Relaxed point defects in TeMgHg4Se4 (I-4)

Each is one defect in a periodic cell, named by the atoms that it adds and removes. Nearby atoms may have rearranged, and its site needn't be the most stable one. Unless it was free, the lattice is the bulk crystal's, which may come from another functional.

Hg in place of one Se atom (Hg21Mg5Se19Te5, charge -3, atomic moments summing to 0.6 μB), relaxed in r2SCAN+rVV10:
50
Lattice="0 9.7519 0 -9.7519 0 0 -4.876 4.876 15.4596" pbc="T T T"
Se -1.935 5.88 0.004
Hg -8.29 2.768 0.646
Hg -3.926 6.979 1.391
Hg -7.771 8.801 1.398
Hg -1.919 0.771 1.472
Hg -5.7 2.651 1.481
Mg -9.848 5.097 1.578
Se -10.653 3.001 2.898
Te -4.869 4.861 3.047
Se -8.833 6.882 3.096
Se -2.993 8.806 3.182
Se -6.685 10.471 3.27
Hg -8.692 2.007 4.412
Hg -2.808 3.755 4.631
Hg -6.893 5.889 4.669
Hg -10.775 7.721 4.665
Mg -4.818 9.668 4.761
Se -7.92 3.921 6.172
Se -11.682 5.755 6.229
Se -5.782 7.794 6.199
Te -9.802 9.842 6.202
Se -3.917 11.601 6.17
Hg -5.901 2.932 7.612
Mg -9.801 4.822 7.679
Hg -3.855 6.835 7.787
Hg -7.762 8.745 7.771
Hg -11.825 10.747 7.971
Se -8.832 6.704 9.116
Se -10.638 2.985 9.224
Se -6.736 10.689 9.257
Te -4.832 4.783 9.377
Se -12.719 8.747 9.42
Mg -4.945 9.703 10.804
Hg -8.731 11.563 10.804
Hg -6.94 5.906 10.904
Hg -10.53 7.689 10.898
Hg -12.505 3.706 11.095
Se -5.91 7.856 12.28
Se -13.613 11.448 12.328
Se -11.595 5.743 12.423
Se -7.892 13.642 12.366
Te -10.082 9.903 12.524
Hg -12.902 8.277 13.313
Hg -7.835 8.883 13.749
Hg -5.808 12.604 13.692
Mg -9.717 4.859 13.882
Te -14.525 5.059 15.154
Hg -12.786 10.624 15.217
Se -8.663 6.729 15.307
Se -10.687 12.723 15.29

Hg in place of one Te atom (Hg21Mg5Se20Te4, charge -2), relaxed in r2SCAN+rVV10:
50
Lattice="0 9.7519 0 -9.7519 0 0 -4.876 4.876 15.4596" pbc="T T T"
Hg -7.081 9.338 1.13
Hg -2.596 0.621 1.247
Hg -5.964 3.13 1.345
Hg -3.781 6.733 1.317
Mg -9.766 4.892 1.533
Hg -9.728 9.713 1.704
Se -1.081 2.938 2.845
Se -8.698 6.84 2.834
Te -4.843 4.905 3.132
Se -3.201 8.674 3.233
Se -6.501 1.149 3.252
Hg -8.817 2.006 4.269
Hg -10.71 7.682 4.306
Hg -2.761 3.779 4.722
Hg -7.053 5.872 4.652
Mg -4.875 9.75 4.821
Te -9.736 9.728 6.047
Se -7.947 3.861 6.156
Se -11.56 5.838 6.158
Se -5.807 7.782 6.151
Se -3.911 11.654 6.23
Hg -5.937 2.97 7.665
Mg -9.733 4.885 7.699
Hg -3.81 6.78 7.654
Hg -7.716 8.753 7.743
Hg -11.691 10.689 7.809
Se -10.654 2.986 9.174
Se -8.829 6.782 9.179
Se -3.033 8.806 9.318
Se -6.706 10.663 9.299
Te -4.852 4.866 9.362
Hg -8.698 11.724 10.737
Hg -10.78 7.746 10.767
Hg -6.924 6.089 10.944
Mg -4.876 9.749 10.903
Hg -12.53 3.628 10.965
Se -7.835 3.971 12.281
Se -11.659 5.764 12.309
Se -5.582 7.787 12.43
Te -9.777 9.769 12.442
Se -4.175 11.721 12.42
Mg -9.727 4.884 13.69
Hg -7.431 8.975 13.856
Hg -12.139 10.523 13.894
Hg -13.6 5.767 14.305
Hg -6.008 13.724 14.382
Se -10.547 12.623 15.148
Se -8.953 6.916 15.172
Se -12.986 8.537 15.415
Se -6.532 10.968 15.382

Hg in place of one Te atom (Hg21Mg5Se20Te4, charge -4), relaxed in r2SCAN+rVV10:
50
Lattice="0 9.7519 0 -9.7519 0 0 -4.876 4.876 15.4596" pbc="T T T"
Se -4.028 1.788 0.004
Se -8.041 3.943 0.011
Hg -7.92 9.146 1.153
Hg -5.947 2.998 1.353
Hg -3.719 7.002 1.355
Mg -9.794 5.008 1.576
Hg -0.638 10.22 2.006
Se -0.996 3.159 3.048
Se -8.81 6.932 2.972
Se -6.683 1.016 3.122
Te -4.905 5.003 3.051
Se -3.071 8.92 3.101
Hg -8.729 2.098 4.4
Hg -10.913 7.676 4.426
Hg -7.068 5.886 4.612
Mg -4.916 9.739 4.622
Hg -2.946 3.863 4.665
Se -5.859 7.855 6.089
Te -9.778 9.756 6.086
Se -3.974 11.615 6.125
Se -7.894 3.934 6.236
Se -11.65 5.816 6.234
Hg -3.931 6.845 7.623
Hg -5.895 2.868 7.678
Mg -9.762 4.897 7.696
Hg -7.768 8.741 7.768
Hg -11.761 10.739 7.776
Se -10.746 3.035 9.141
Se -8.85 6.756 9.193
Te -4.968 4.907 9.326
Se -3.08 8.809 9.26
Se -6.823 10.694 9.305
Hg -10.835 7.76 10.748
Mg -4.972 9.697 10.782
Hg -8.828 11.846 10.784
Hg -12.623 3.832 10.933
Hg -7.034 5.989 11.084
Se -3.913 11.528 12.158
Se -11.729 5.846 12.371
Se -5.739 7.869 12.359
Te -9.711 9.719 12.381
Se -7.875 13.655 12.446
Mg -9.815 4.911 13.798
Hg -11.801 10.731 13.994
Hg -7.674 8.6 14.126
Hg -13.602 6.246 14.446
Hg -6.464 5.192 14.726
Hg -4.656 12.66 14.728
Se -6.708 10.733 15.385
Se -10.644 12.771 15.362

Hg in place of one Te atom (Hg21Mg5Se20Te4, charge -3, atomic moments summing to 0.7 μB), loosely relaxed in r2SCAN+rVV10:
50
Lattice="0 9.7519 0 -9.7519 0 0 -4.876 4.876 15.4596" pbc="T T T"
Se -1.835 5.841 0.038
Hg -8.118 9.05 1.096
Hg -3.819 7.071 1.316
Hg -6.006 2.941 1.467
Mg -9.75 4.88 1.595
Hg -0.689 10.131 2.101
Te -4.818 4.965 3.013
Se -8.751 6.811 2.951
Se -10.67 3.005 3.06
Se -3.005 8.858 3.135
Se -6.677 10.668 3.1
Hg -10.803 7.58 4.438
Hg -8.582 2.096 4.492
Hg -6.924 5.873 4.61
Mg -4.864 9.764 4.619
Hg -2.872 3.814 4.658
Se -5.801 7.868 6.085
Te -9.753 9.73 6.074
Se -3.938 11.617 6.133
Se -11.649 5.791 6.24
Se -7.841 3.969 6.261
Hg -5.833 2.882 7.698
Mg -9.745 4.908 7.702
Hg -3.894 6.88 7.662
Hg -7.735 8.724 7.744
Hg -11.714 10.711 7.77
Se -10.77 3.051 9.13
Se -8.829 6.769 9.201
Te -4.95 4.931 9.346
Se -3.079 8.858 9.306
Se -6.797 10.695 9.293
Hg -10.798 7.781 10.734
Hg -8.786 11.901 10.678
Mg -4.97 9.762 10.839
Hg -12.585 3.9 10.944
Hg -7.019 5.998 11.092
Te -9.751 9.83 12.33
Se -13.612 11.592 12.261
Se -7.93 3.923 12.434
Se -11.775 5.931 12.38
Se -5.712 7.881 12.376
Mg -9.867 4.974 13.764
Hg -7.699 8.728 13.955
Hg -11.761 10.691 14.105
Hg -13.732 6.166 14.408
Hg -5.092 12.722 14.426
Hg -6.678 5.232 14.866
Se -8.925 6.79 15.354
Se -12.899 8.728 15.441
Se -10.767 12.863 15.367

One interstitial Mg atom (Hg40Mg11Se40Te10, charge +2), relaxed in r2SCAN+rVV10:
101
Lattice="-9.7519 -9.7519 -6.1838 -14.6279 4.876 -3.0919 9.7519 0 -12.3676" pbc="T T T"
Se -3.921 -7.902 -18.583
Se -7.905 -5.799 -18.597
Se -11.58 -3.921 -18.563
Te -9.835 -0.066 -18.516
Hg -5.946 -6.87 -17.231
Hg -13.577 -2.869 -17.232
Mg -9.73 -4.864 -17.099
Hg -7.606 -0.824 -17.102
Mg 0.011 -4.87 -16.993
Hg -3.84 -2.862 -17.05
Hg -2.027 -8.733 -16.845
Se -10.648 -6.706 -15.502
Se -0.962 -6.714 -15.501
Te -4.886 -4.926 -15.493
Te -14.614 -4.833 -15.51
Se -8.838 -3.027 -15.488
Se 0.944 -3.007 -15.497
Se -12.819 -0.955 -15.47
Se -3.025 -0.938 -15.387
Se -6.717 0.951 -15.398
Te -4.908 4.86 -15.43
Hg -8.759 1.99 -14.063
Hg 1.022 2.038 -14.116
Hg -8.681 -7.926 -14.027
Hg -0.968 -1.907 -14.011
Hg -10.84 -1.831 -14.02
Mg -9.749 -4.871 -13.915
Mg -4.855 0.044 -13.89
Hg -12.78 -5.963 -13.794
Hg -2.85 -5.819 -13.799
Hg -16.635 -3.903 -13.831
Hg -6.713 -3.78 -13.776
Hg 2.822 -3.804 -13.76
Hg -2.829 3.867 -13.844
Se -3.897 -7.883 -12.465
Se -15.62 -1.834 -12.481
Se -17.683 -5.824 -12.364
Se -5.8 -1.786 -12.36
Se 3.921 -1.829 -12.407
Se -3.95 1.923 -12.399
Se -7.919 -5.776 -12.332
Se -11.591 -3.962 -12.335
Se -1.819 -3.877 -12.35
Te -9.692 0.007 -12.322
Te 0.082 0.07 -12.334
Se -7.929 3.907 -12.34
Hg -15.712 -6.898 -10.996
Hg -3.807 -2.869 -10.96
Mg -19.528 -4.861 -10.855
Hg -2.132 0.785 -10.878
Hg -5.956 2.884 -10.91
Hg -5.66 -7.026 -10.754
Mg 0.01 -4.854 -10.843
Hg -13.878 -2.733 -10.772
Mg -9.754 -4.872 -10.732
Hg -11.74 1.048 -10.739
Hg -7.719 -1.05 -10.623
Hg 2.038 -1.052 -10.644
Se -18.504 -3.02 -9.394
Se -10.701 -6.731 -9.277
Te -14.53 -4.966 -9.314
Te -4.985 -4.79 -9.296
Se -8.809 -3.019 -9.27
Se 0.939 -3.028 -9.302
Se 3.07 0.973 -9.281
Se -10.697 3.035 -9.321
Se -6.796 -8.839 -9.231
Se -3.018 -0.98 -9.179
Se -12.729 -0.921 -9.243
Se -6.715 0.958 -9.22
Hg -20.457 -2.066 -7.932
Hg -8.754 1.967 -7.858
Hg -8.764 -7.761 -7.792
Hg -10.762 -1.992 -7.806
Hg -0.995 -2.023 -7.779
Hg -2.933 -5.822 -7.713
Hg -16.574 -3.903 -7.747
Mg -14.613 -0.038 -7.739
Mg -4.879 0 -7.713
Mg 4.87 0.003 -7.74
Hg -12.63 3.791 -7.64
Hg -12.546 -5.895 -7.515
Hg -6.963 -3.825 -7.499
Se -15.528 -1.929 -6.265
Se -5.792 -1.859 -6.198
Te -9.75 0.009 -6.152
Se -13.705 1.829 -6.225
Se -3.924 1.809 -6.175
Se -7.896 -5.853 -6.115
Se -1.847 -3.966 -6.143
Se -11.592 -3.895 -6.11
Te -0.05 0.008 -6.113
Hg -15.657 2.874 -4.757
Hg -3.867 -2.985 -4.728
Hg -7.719 -1.03 -4.523
Hg -11.8 1.004 -4.53
Hg -2.042 1.021 -4.404
Se -10.709 3.023 -3.178
Se -3.051 -1.002 -3.06
Se -6.712 0.953 -3.063
Mg -4.86 0.012 -1.557

Hg in place of one Te atom (Hg41Mg10Se40Te9, charge +2), relaxed in r2SCAN+rVV10:
100
Lattice="-9.7519 -9.7519 -6.1838 -14.6279 4.876 -3.0919 9.7519 0 -12.3676" pbc="T T T"
Se -3.84 -7.918 -18.616
Se -7.888 -5.847 -18.519
Se -11.59 -3.864 -18.546
Te -9.764 0.017 -18.499
Hg -5.861 -6.912 -17.158
Hg -3.869 -2.9 -17.127
Mg -9.733 -4.852 -17.015
Hg -13.578 -2.938 -17.033
Hg -7.709 -1.005 -16.88
Hg -2.271 -8.59 -16.595
Se -10.709 -6.72 -15.531
Se -0.88 -6.735 -15.482
Te -4.882 -4.901 -15.467
Se -8.782 -3.002 -15.504
Se 0.919 -3.042 -15.52
Te -14.657 -4.887 -15.389
Se -12.771 -0.966 -15.411
Se -3.049 -0.994 -15.398
Se -6.722 1.029 -15.418
Hg -8.706 -7.704 -14.084
Hg -8.863 1.936 -14.109
Hg 0.96 2.028 -14.054
Hg -10.749 -1.993 -14.022
Hg -1.027 -2.039 -14.011
Mg -4.884 0.006 -13.938
Mg 4.846 0.004 -13.89
Hg -12.594 -5.923 -13.788
Hg -2.877 -5.887 -13.792
Hg -6.892 -3.877 -13.789
Hg 2.787 -3.86 -13.798
Hg -16.678 -3.832 -13.726
Hg -2.636 3.703 -13.5
Se -3.908 -7.925 -12.418
Se -5.824 -1.852 -12.433
Se -15.556 -1.85 -12.389
Se 3.855 -1.84 -12.43
Te -0.031 0.009 -12.385
Se -3.998 1.839 -12.371
Se -7.923 3.85 -12.369
Se -17.683 -5.838 -12.313
Se -7.901 -5.841 -12.319
Se -11.591 -3.932 -12.346
Se -1.851 -3.949 -12.32
Te -9.732 -0.012 -12.337
Hg -5.858 -6.877 -10.969
Hg -3.894 -2.921 -10.962
Hg -15.668 -6.899 -10.947
Hg -13.587 -2.905 -10.942
Hg -5.951 2.898 -10.857
Mg -19.497 -4.861 -10.787
Mg -9.763 -4.881 -10.828
Mg 0.007 -4.89 -10.822
Hg -7.705 -1.066 -10.691
Hg 1.958 -0.993 -10.684
Hg -11.78 1.02 -10.73
Hg -2.007 0.968 -10.664
Se -6.705 -8.87 -9.269
Se -10.743 -6.732 -9.299
Te -14.64 -4.891 -9.274
Se -18.49 -3.025 -9.325
Se -8.802 -3.046 -9.307
Se 0.936 -3.025 -9.327
Se -3.074 -0.984 -9.255
Se -12.783 -0.948 -9.258
Se 3.047 0.95 -9.254
Se -10.692 3.005 -9.326
Te -4.88 -4.9 -9.249
Se -6.739 0.927 -9.225
Hg -8.551 -7.476 -8.138
Hg -10.76 -1.954 -7.887
Hg -1.064 -2.038 -7.887
Hg -20.396 -1.946 -7.893
Hg -8.735 1.997 -7.846
Mg -14.595 0.017 -7.731
Mg -4.888 -0.015 -7.719
Mg 4.877 -0.022 -7.736
Hg -2.822 -5.864 -7.611
Hg -12.642 -5.794 -7.571
Hg -16.608 -3.857 -7.563
Hg -6.904 -3.88 -7.597
Te 0 0.006 -6.262
Se -5.85 -1.872 -6.211
Se -15.561 -1.824 -6.219
Te -9.739 0.002 -6.165
Se -3.942 1.843 -6.221
Se -13.621 1.866 -6.194
Se -7.899 -5.897 -6.121
Se -11.577 -3.871 -6.148
Se -1.841 -3.902 -6.116
Hg -15.819 2.622 -5.058
Hg -3.895 -2.911 -4.769
Mg -9.764 -4.883 -4.673
Hg 1.969 -1.04 -4.621
Hg -1.967 1.03 -4.603
Hg -7.737 -1.021 -4.484
Hg -11.724 0.914 -4.46
Se -3.063 -0.885 -3.079
Se -10.797 3.05 -3.144
Se -6.755 0.969 -3.03
Hg -0.002 0 -0.01
